Relaxed structures: I41/amd GdVO4(110) on P-31m SrSb2O6(11-20)

3 cells of GdVO4(110) on 2 of SrSb2O6(11-20), with [1-13] along [1-101]; the film is strained by +4.8% and −2.6% in the plane and −2.3% along its normal. The learned potential PET-MAD placed the film on the substrate, for up to three pairs of terminations. DFT then relaxed up to 6 Å on each side of the interface, with the rest of the substrate held and the rest of the film rigid, and the same atoms of each slab alone.

The interface (24 Gd, 180 O, 28 Sb, 14 Sr and 24 V atoms), relaxed in r2SCAN+rVV10:
270
Lattice="5.3474 9.1558 0 -5.3474 9.1558 0 0 0 51.2" pbc="T T F"
O -3.76 7.448 6.739
O 1.588 7.448 6.739
O -3.759 10.859 6.743
O 1.588 10.859 6.743
O 1.15 4.577 7.324
O 1.15 13.732 7.324
Sb -3.043 6.115 7.804
Sb 2.304 6.115 7.804
Sr -5.229 9.154 7.755
Sr 0.118 9.154 7.755
Sb -3.044 12.194 7.806
Sb 2.303 12.194 7.806
O -1.768 4.576 8.07
O -1.768 13.732 8.07
O -1.649 7.312 8.731
O 3.698 7.312 8.731
O -1.65 10.996 8.732
O 3.697 10.996 8.732
O 1.461 2.849 9.566
O 1.457 6.308 9.561
O 1.461 12.005 9.566
O 1.457 15.464 9.561
O -3.776 9.155 9.774
O 1.571 9.155 9.774
Sr -0.131 4.577 10.328
Sr -0.131 13.733 10.328
Sb -2.668 7.623 10.428
Sb 2.68 7.623 10.428
Sb -2.666 10.686 10.429
Sb 2.681 10.686 10.429
O -1.534 9.153 11.031
O 3.814 9.153 11.031
O -1.559 2.849 11.429
O -1.562 6.303 11.428
O -1.559 12.005 11.429
O -1.562 15.459 11.428
O -3.781 7.43 12.083
O 1.566 7.43 12.083
O -3.781 10.881 12.083
O 1.566 10.881 12.083
O 1.566 4.578 12.428
O 1.566 13.734 12.428
Sr 0 0 13.079
Sb -2.674 6.104 13.079
Sb 2.674 6.104 13.079
Sr 0 9.156 13.079
Sb -2.674 12.208 13.079
Sb 2.674 12.208 13.079
O -1.566 4.578 13.73
O -1.566 13.734 13.73
O -1.566 7.43 14.075
O 3.781 7.43 14.075
O -1.566 10.881 14.075
O 3.781 10.881 14.075
O 1.566 2.852 14.726
O 1.566 6.303 14.726
O 1.566 12.008 14.726
O 1.566 15.459 14.726
O -3.781 9.156 15.072
O 1.566 9.156 15.072
Sr 0 4.578 15.722
Sb -2.674 7.63 15.722
Sb 2.674 7.63 15.722
Sb -2.674 10.682 15.722
Sb 2.674 10.682 15.722
Sr 0 13.734 15.722
O -1.566 9.156 16.373
O 3.781 9.156 16.373
O -1.566 2.852 16.718
O -1.566 6.303 16.718
O -1.566 12.008 16.718
O -1.566 15.459 16.718
O -3.781 7.43 17.369
O 1.566 7.43 17.369
O -3.781 10.881 17.369
O 1.566 10.881 17.369
O 1.566 4.578 17.715
O 1.566 13.734 17.715
Sr 0 0 18.365
Sb -2.674 6.104 18.365
Sb 2.674 6.104 18.365
Sr 0 9.156 18.365
Sb -2.674 12.208 18.365
Sb 2.674 12.208 18.365
O -1.566 4.578 19.016
O -1.566 13.734 19.016
O -1.586 7.477 19.316
O -1.59 10.851 19.34
O 3.747 7.421 19.382
O 3.741 10.873 19.363
O 1.549 2.821 19.988
O 1.547 6.274 20.019
O 1.546 12.024 20.015
O 1.571 15.492 19.999
O 1.489 9.146 20.415
O -3.828 9.158 20.473
Sr 0.049 4.505 21.048
Sb -2.633 7.633 20.982
Sb 2.62 7.596 21.04
Sb -2.658 10.706 21.002
Sb 2.621 10.69 21.017
Sr 0.037 13.802 21.041
O 3.736 9.149 21.543
O -1.559 9.173 21.639
O -1.484 6.279 21.87
O -1.568 12.102 21.897
O -1.518 2.764 22.026
O -1.54 15.512 22.073
O -3.696 7.331 22.652
O 1.586 7.45 22.727
O 1.581 10.887 22.716
O -3.74 10.963 22.661
O 1.789 13.664 22.919
O 1.696 4.672 23.032
Sr -5.305 9.088 23.193
Sb -2.501 6.046 23.558
Sr -0.035 9.179 23.61
Sb -2.587 12.275 23.608
Sb 2.798 12.097 23.743
Sb 2.761 6.227 23.812
O -1.476 4.516 24.414
O -1.395 7.273 24.526
O -1.378 11.055 24.489
O -1.581 13.783 24.521
O 3.842 7.563 24.665
O 3.799 10.774 24.661
O 1.321 6.318 25.339
O 1.31 12.358 25.311
O -3.595 12.108 25.396
O 1.825 15.134 25.387
O -4.446 9.357 25.468
O 1.65 9.084 25.631
Gd 4 9.213 26.294
V 1.48 13.734 26.323
Gd -1.174 6.04 26.389
V -3.973 10.692 26.351
Gd -1.224 12.17 26.409
V 1.463 7.66 26.456
O 0.066 13.93 27.234
O 0.025 1.806 27.333
O -2.502 4.357 27.313
O -0.001 7.755 27.338
O -2.539 10.422 27.269
O 2.824 7.496 27.452
O -2.515 7.33 27.827
O 0.039 10.9 27.825
O 0.038 17.042 27.835
O 0.081 4.787 27.852
O 2.842 10.443 27.902
O -2.476 13.466 27.864
Gd -1.234 3.043 28.834
V 1.469 4.548 28.806
V -3.916 7.616 28.759
Gd -1.26 9.131 28.786
V 1.427 10.675 28.803
Gd -1.22 15.267 28.799
O 1.895 5.902 29.736
O -3.457 8.96 29.708
O 0.977 9.324 29.729
O 1.859 12.028 29.736
O 0.98 15.42 29.701
O 1.001 3.218 29.753
O -1.693 4.747 30.344
O -0.788 7.439 30.345
O -1.685 10.851 30.337
O -0.789 13.545 30.345
O 3.662 7.791 30.355
O 4.563 10.497 30.352
V -1.236 6.092 31.278
Gd 1.438 7.618 31.275
V 4.111 9.144 31.278
Gd -3.909 10.67 31.275
V -1.236 12.196 31.278
Gd 1.438 13.722 31.275
O 0.172 5.824 32.207
O -2.642 6.358 32.212
O -5.176 8.875 32.207
O 2.705 9.41 32.212
O 0.172 11.927 32.207
O -2.642 12.462 32.212
O 0.172 2.773 32.809
O 2.705 6.359 32.811
O 0.172 8.877 32.809
O -2.642 9.411 32.811
O 2.705 12.463 32.811
O 0.172 14.981 32.809
V -1.235 3.039 33.741
Gd 1.438 4.567 33.745
Gd -3.91 7.619 33.745
V -1.235 9.143 33.741
Gd 1.438 10.671 33.745
V -1.235 15.247 33.741
O -0.767 4.387 34.676
O -1.705 7.795 34.676
O -0.767 10.491 34.676
O 3.642 10.847 34.676
O -1.705 13.899 34.676
O -0.767 16.595 34.676
O -3.443 5.914 35.289
O 0.967 6.272 35.288
O 1.905 8.966 35.289
O -4.38 9.324 35.288
O -3.443 12.018 35.289
O 0.967 12.376 35.288
Gd -1.236 6.092 36.22
V 1.437 7.618 36.224
Gd 4.112 9.144 36.22
V -3.91 10.67 36.224
Gd -1.236 12.196 36.22
V 1.437 13.722 36.224
O 0.031 1.78 37.157
O -2.502 4.298 37.153
O 2.846 7.349 37.153
O 0.031 7.884 37.157
O -2.502 10.401 37.153
O 0.031 13.988 37.157
O 0.031 4.833 37.757
O -2.502 7.351 37.755
O 2.845 10.403 37.755
O 0.031 10.937 37.757
O -2.502 13.455 37.755
O 0.031 17.041 37.757
Gd -1.236 3.041 38.69
V 1.438 4.565 38.687
V -3.909 7.617 38.687
Gd -1.236 9.145 38.69
V 1.438 10.669 38.687
Gd -1.236 15.249 38.69
O 0.962 3.226 39.624
O 1.914 5.904 39.625
O -3.433 8.956 39.625
O 0.962 9.33 39.624
O 1.914 12.008 39.625
O 0.962 15.434 39.624
O -0.764 1.322 40.172
O -1.712 4.76 40.173
O -0.764 7.426 40.172
O 3.635 7.812 40.173
O -1.712 10.864 40.173
O -0.764 13.529 40.172
V -1.237 6.093 41.102
V 4.111 9.145 41.102
V -1.237 12.197 41.102
Gd 1.438 7.618 41.157
Gd -3.909 10.669 41.157
Gd 1.438 13.721 41.157
O 0.177 5.792 42.012
O -2.651 6.391 42.015
O 2.697 9.443 42.015
O 0.177 11.896 42.012
O -2.651 12.495 42.015
O 0.177 18 42.012
O 0.189 2.652 42.71
O 2.689 6.479 42.708
O 0.189 8.756 42.71
O -2.658 9.531 42.708
O 2.689 12.583 42.708
O 0.189 14.86 42.71
Gd 1.437 4.568 43.395
Gd -3.911 7.62 43.395
Gd 1.437 10.672 43.395
V -1.235 3.04 43.665
V -1.235 9.144 43.665
V -1.235 15.248 43.665
O -0.529 4.304 44.53
O -1.946 7.885 44.535
O -0.529 10.408 44.53
O 3.401 10.937 44.535
O -1.946 13.989 44.535
O -0.529 16.512 44.53

The strained slab of I41/amd GdVO4(110) alone (24 Gd, 96 O and 24 V atoms), relaxed in r2SCAN+rVV10:
144
Lattice="5.3474 9.1558 0 -5.3474 9.1558 0 0 0 33.6" pbc="T T F"
O -3.24 5.829 7.17
O 0.736 6.36 7.169
O 2.107 8.881 7.17
O -4.611 9.412 7.169
O -3.24 11.933 7.17
O 0.736 12.464 7.169
V 1.422 7.62 8.054
V -3.925 10.672 8.055
V 1.422 13.724 8.055
Gd -1.251 6.094 8.286
Gd 4.096 9.146 8.286
Gd -1.251 12.198 8.286
O 0.006 1.902 9.01
O 2.839 7.233 9.009
O 0.006 8.006 9.011
O -2.508 10.285 9.009
O 2.84 13.337 9.009
O 0.006 14.11 9.011
O 0.01 4.869 9.717
O -2.513 7.319 9.717
O 2.835 10.37 9.717
O 0.011 10.973 9.717
O -2.513 13.422 9.717
O 0.01 17.077 9.717
Gd -1.252 3.042 10.596
V 1.422 4.568 10.632
V -3.925 7.62 10.632
Gd -1.252 9.146 10.596
V 1.422 10.672 10.632
Gd -1.252 15.25 10.596
O 0.96 3.237 11.569
O 1.885 5.9 11.568
O -3.463 8.952 11.568
O 0.96 9.341 11.569
O 1.885 12.004 11.568
O 0.96 15.444 11.569
O -1.713 4.756 12.153
O -0.791 7.434 12.155
O 3.634 7.808 12.153
O 4.556 10.486 12.155
O -1.713 10.86 12.153
O -0.791 13.538 12.155
V -1.252 6.094 13.095
Gd 1.422 7.62 13.092
V 4.096 9.146 13.095
Gd -3.925 10.672 13.092
V -1.252 12.198 13.095
Gd 1.422 13.724 13.092
O 0.156 5.826 14.024
O -2.658 6.36 14.029
O 2.69 9.412 14.029
O 0.156 11.93 14.024
O -2.658 12.464 14.029
O 0.156 18.033 14.024
O 0.156 2.776 14.626
O 2.689 6.361 14.628
O 0.156 8.879 14.626
O -2.658 9.413 14.628
O 2.689 12.465 14.628
O 0.156 14.983 14.626
V -1.251 3.041 15.558
Gd 1.422 4.569 15.562
Gd -3.925 7.621 15.562
V -1.251 9.145 15.558
Gd 1.422 10.673 15.562
V -1.251 15.249 15.558
O -0.782 4.389 16.493
O -1.721 7.797 16.493
O -0.782 10.493 16.493
O 3.627 10.85 16.493
O -1.721 13.901 16.493
O -0.782 16.597 16.493
O 0.952 6.274 17.105
O 1.889 8.968 17.106
O -4.396 9.326 17.105
O -3.458 12.02 17.106
O 0.952 12.378 17.105
O 1.889 15.072 17.106
Gd -1.251 6.094 18.037
V 1.422 7.62 18.041
Gd 4.096 9.146 18.037
V -3.925 10.672 18.041
Gd -1.251 12.198 18.037
V 1.422 13.724 18.041
O 0.016 1.782 18.974
O 2.83 7.352 18.97
O 0.016 7.886 18.974
O -2.517 10.403 18.97
O 2.83 13.455 18.97
O 0.016 13.99 18.974
O 0.016 4.835 19.574
O -2.518 7.353 19.572
O 2.83 10.405 19.572
O 0.016 10.939 19.574
O -2.518 13.457 19.572
O 0.016 17.043 19.574
Gd -1.252 3.043 20.508
V 1.423 4.567 20.504
V -3.925 7.619 20.504
Gd -1.252 9.147 20.508
V 1.423 10.671 20.504
Gd -1.252 15.251 20.508
O 0.947 3.228 21.441
O 1.899 5.907 21.442
O -3.449 8.958 21.442
O 0.947 9.332 21.441
O 1.899 12.01 21.442
O 0.947 15.436 21.441
O -1.728 4.763 21.99
O -0.78 7.428 21.989
O 3.62 7.814 21.99
O 4.568 10.48 21.989
O -1.728 10.866 21.99
O -0.78 13.531 21.989
V -1.252 6.095 22.919
V 4.095 9.147 22.919
V -1.252 12.199 22.919
Gd 1.423 7.62 22.974
Gd -3.925 10.672 22.974
Gd 1.423 13.723 22.974
O 0.161 5.794 23.829
O -2.666 6.393 23.832
O 2.681 9.445 23.832
O 0.161 11.898 23.829
O -2.666 12.497 23.832
O 0.161 18.002 23.829
O 0.173 2.654 24.527
O 2.674 6.481 24.525
O 0.173 8.758 24.527
O -2.673 9.533 24.525
O 2.674 12.585 24.525
O 0.173 14.862 24.527
Gd 1.421 4.57 25.212
Gd -3.926 7.622 25.212
Gd 1.421 10.674 25.212
V -1.251 3.042 25.482
V -1.251 9.146 25.482
V -1.251 15.25 25.482
O -0.545 4.306 26.347
O -0.545 10.41 26.347
O -0.545 16.514 26.347
O -1.962 7.887 26.352
O 3.386 10.939 26.352
O -1.962 13.991 26.352
